Relaxed structures from a DFT study of the etch step HBr(g) → Br (on 1 Al) + H (on 1 O) (HBr splitting its H-Br bond, starting over Al and O) on bare α-Al2O3(0001)

They can include metastable forms and reference structures, such as a clean host or a free molecule. Learned potentials proposed many of the starting structures, and made any amorphous part.

A slab (Al56BrHO84), relaxed in r2SCAN+rVV10 with the first 35 atoms held:
142
Lattice="12.5758 0 0 -6.2879 10.891 0 0 0 22.5" pbc="T T F"
Al 0.001 0 6
Al 8.085 1.556 6
Al 3.594 3.112 6
Al -0.897 4.668 6
Al 7.187 6.224 6
Al 2.696 7.78 6
Al -1.796 9.335 6
O 11.002 0.59 6.137
O 1.299 1.069 6.137
O 3.871 1.453 6.137
O 6.511 2.146 6.137
O 9.383 2.625 6.137
O -0.621 3.009 6.137
O 2.019 3.702 6.137
O 4.892 4.181 6.137
O 7.464 4.565 6.137
O -2.472 5.258 6.137
O 0.401 5.737 6.137
O 2.972 6.121 6.137
O 5.612 6.814 6.137
O -4.091 7.293 6.137
O -1.519 7.677 6.137
O 1.121 8.369 6.137
O 3.994 8.848 6.137
O 6.565 9.233 6.137
O -3.37 9.925 6.137
O -0.498 10.404 6.137
O 2.074 10.789 6.137
Al 5.391 1.038 7.002
Al 0.899 2.594 7.002
Al 8.984 4.149 7.002
Al 4.492 5.705 7.002
Al 0.001 7.261 7.002
Al -4.491 8.817 7.002
Al 3.594 10.373 7.002
Al 2.694 0.52 7.285
Al 10.78 2.072 7.284
Al 6.289 3.63 7.283
Al 1.798 5.183 7.28
Al -2.696 6.743 7.284
Al 5.393 8.299 7.283
Al 0.899 9.857 7.284
O 4.276 0.065 8.278
O 6.79 0.562 8.28
O 9.589 0.932 8.281
O -0.22 1.622 8.282
O 2.298 2.119 8.277
O 5.103 2.493 8.279
O 7.87 3.174 8.282
O 10.382 3.668 8.28
O 0.608 4.05 8.28
O 3.382 4.734 8.275
O 5.897 5.23 8.28
O 8.698 5.599 8.281
O -1.109 6.284 8.285
O 1.402 6.786 8.288
O 4.209 7.16 8.276
O 6.976 7.838 8.279
O -3.08 8.336 8.288
O -0.289 8.71 8.286
O 2.474 9.395 8.286
O 4.992 9.895 8.28
O -4.778 10.261 8.273
Al 8.082 1.556 9.178
Al 3.592 3.115 9.171
Al -0.902 4.655 9.16
Al 7.194 6.224 9.178
Al 2.707 7.784 9.173
Al -1.796 9.347 9.18
Al -6.285 10.888 9.172
Al 5.383 1.046 9.588
Al 0.897 2.579 9.614
Al 8.977 4.143 9.589
Al 4.511 5.705 9.575
Al -0.001 7.26 9.56
Al -4.492 8.816 9.588
Al 3.593 10.379 9.59
O 1.111 0.944 10.441
O 8.365 0.105 10.48
O 11.172 0.48 10.473
O 3.869 1.67 10.467
O 6.681 2.039 10.476
O 9.202 2.53 10.483
O -0.603 3.242 10.492
O 2.191 3.61 10.451
O 4.699 4.094 10.478
O 7.469 4.773 10.478
O -2.299 5.146 10.469
O 0.226 5.636 10.495
O 2.993 6.34 10.452
O 5.788 6.703 10.477
O 8.304 7.194 10.479
O -1.483 7.864 10.511
O 1.27 8.241 10.509
O 3.797 8.752 10.478
O 6.571 9.431 10.474
O -3.193 9.808 10.477
O -0.69 10.314 10.47
Al 1.847 5.195 11.362
Al 2.668 0.541 11.472
Al 10.801 2.067 11.498
Al 6.273 3.629 11.475
Al -2.706 6.736 11.485
Al 5.391 8.301 11.476
Al 0.889 9.878 11.485
Al 0 0.016 11.749
Al -0.934 4.645 11.725
Al 8.087 1.565 11.759
Al 3.551 3.099 11.761
Al 7.182 6.221 11.759
Al 2.693 7.781 11.769
Al -1.814 9.361 11.765
Al -0.018 7.293 12.546
O 6.953 0.468 12.624
O 9.603 1.138 12.629
O -0.374 1.542 12.59
O 2.412 2.013 12.574
O 5.087 2.705 12.621
O 7.675 3.083 12.628
O -2.025 3.56 12.631
O 3.162 4.647 12.6
O 6.059 5.114 12.625
O 8.705 5.8 12.626
O -1.279 6.164 12.616
O 1.547 6.623 12.592
O 4.207 7.351 12.622
O 6.786 7.746 12.625
O -2.921 8.227 12.622
O -0.287 8.954 12.621
O 2.291 9.304 12.628
O 5.163 9.785 12.613
O -4.776 10.474 12.624
O -2.211 10.882 12.621
O 0.623 4.18 12.708
Al 5.377 1.052 12.805
Al 8.975 4.143 12.806
Al 4.482 5.692 12.78
Al -4.497 8.819 12.793
Al 3.592 10.373 12.797
Al 0.912 2.427 13.308
H 0.783 4.757 13.471
Br 0.923 2.696 15.575

A slab (Al56BrHO84), relaxed in r2SCAN+rVV10 with the first 35 atoms held:
142
Lattice="12.5758 0 0 -6.2879 10.891 0 0 0 22.5" pbc="T T F"
Al 0.001 0 6
Al 8.085 1.556 6
Al 3.594 3.112 6
Al -0.897 4.668 6
Al 7.187 6.224 6
Al 2.696 7.78 6
Al -1.796 9.335 6
O 11.002 0.59 6.137
O 1.299 1.069 6.137
O 3.871 1.453 6.137
O 6.511 2.146 6.137
O 9.383 2.625 6.137
O -0.621 3.009 6.137
O 2.019 3.702 6.137
O 4.892 4.181 6.137
O 7.464 4.565 6.137
O -2.472 5.258 6.137
O 0.401 5.737 6.137
O 2.972 6.121 6.137
O 5.612 6.814 6.137
O -4.091 7.293 6.137
O -1.519 7.677 6.137
O 1.121 8.369 6.137
O 3.994 8.848 6.137
O 6.565 9.233 6.137
O -3.37 9.925 6.137
O -0.498 10.404 6.137
O 2.074 10.789 6.137
Al 5.391 1.038 7.002
Al 0.899 2.594 7.002
Al 8.984 4.149 7.002
Al 4.492 5.705 7.002
Al 0.001 7.261 7.002
Al -4.491 8.817 7.002
Al 3.594 10.373 7.002
Al 2.7 0.527 7.279
Al 10.778 2.081 7.284
Al 6.287 3.629 7.285
Al 1.796 5.185 7.288
Al -2.691 6.735 7.285
Al 5.383 8.296 7.282
Al 0.903 9.852 7.284
O 4.267 0.042 8.294
O 6.791 0.556 8.283
O 9.599 0.927 8.281
O -0.219 1.629 8.268
O 2.299 2.11 8.276
O 5.101 2.482 8.274
O 7.869 3.178 8.282
O 10.373 3.683 8.274
O 0.609 4.048 8.276
O 3.382 4.733 8.273
O 5.889 5.225 8.276
O 8.684 5.623 8.299
O -1.115 6.289 8.278
O 1.404 6.785 8.282
O 4.207 7.158 8.28
O 6.974 7.842 8.293
O -3.088 8.35 8.286
O -0.276 8.712 8.276
O 2.493 9.394 8.283
O 5.02 9.886 8.3
O -4.79 10.261 8.279
Al -0.002 0.047 9.155
Al 8.092 1.558 9.178
Al 3.591 3.118 9.172
Al -0.902 4.667 9.182
Al 7.153 6.207 9.196
Al 2.7 7.771 9.184
Al -1.759 9.314 9.185
Al -4.49 8.82 9.482
Al 5.397 1.036 9.582
Al 0.897 2.613 9.624
Al 8.985 4.154 9.599
Al 4.478 5.696 9.599
Al 0.011 7.246 9.597
Al 3.592 10.358 9.596
O 1.109 0.933 10.44
O 3.883 1.657 10.446
O -0.639 3.223 10.443
O 2.215 3.599 10.443
O 8.367 0.098 10.476
O 11.194 0.458 10.458
O 6.685 2.031 10.472
O 9.2 2.525 10.476
O 4.706 4.076 10.474
O 7.468 4.791 10.483
O -2.301 5.155 10.481
O 0.215 5.635 10.475
O 2.974 6.325 10.483
O 5.78 6.688 10.476
O 8.302 7.289 10.549
O -1.503 7.89 10.466
O 1.3 8.261 10.479
O 3.825 8.743 10.491
O -0.71 10.301 10.485
O 6.691 9.392 10.619
O -3.292 9.788 10.552
Al 2.709 0.595 11.404
Al 10.804 2.092 11.494
Al 6.264 3.614 11.478
Al 1.778 5.152 11.496
Al -2.657 6.716 11.521
Al 5.368 8.263 11.544
Al 0.9 9.846 11.483
Al 12.525 0.056 11.749
Al 8.086 1.551 11.754
Al 3.547 3.106 11.768
Al -0.869 4.634 11.772
Al 7.155 6.183 11.813
Al 2.684 7.764 11.764
Al -1.791 9.32 11.8
Al -4.501 8.715 12.048
O 2.397 1.985 12.55
O 6.949 0.444 12.617
O 9.609 1.132 12.615
O -0.357 1.564 12.582
O 5.084 2.677 12.611
O 7.675 3.073 12.62
O -2.023 3.555 12.628
O 0.637 4.195 12.591
O 3.182 4.624 12.636
O 6.034 5.083 12.647
O 8.704 5.778 12.62
O -1.278 6.17 12.638
O 1.569 6.661 12.631
O 6.779 7.73 12.612
O -2.938 8.218 12.586
O -0.27 8.904 12.641
O 2.297 9.3 12.629
O 5.162 9.8 12.626
O -4.767 10.416 12.648
O -2.226 10.87 12.612
O 4.192 7.344 12.655
Al 5.374 1.03 12.807
Al 8.981 4.128 12.818
Al 4.469 5.687 12.843
Al 0.004 7.245 12.84
Al 3.586 10.371 12.83
Al 0.897 2.602 13.24
H -4.563 10.691 13.552
Br 1.012 2.336 15.522
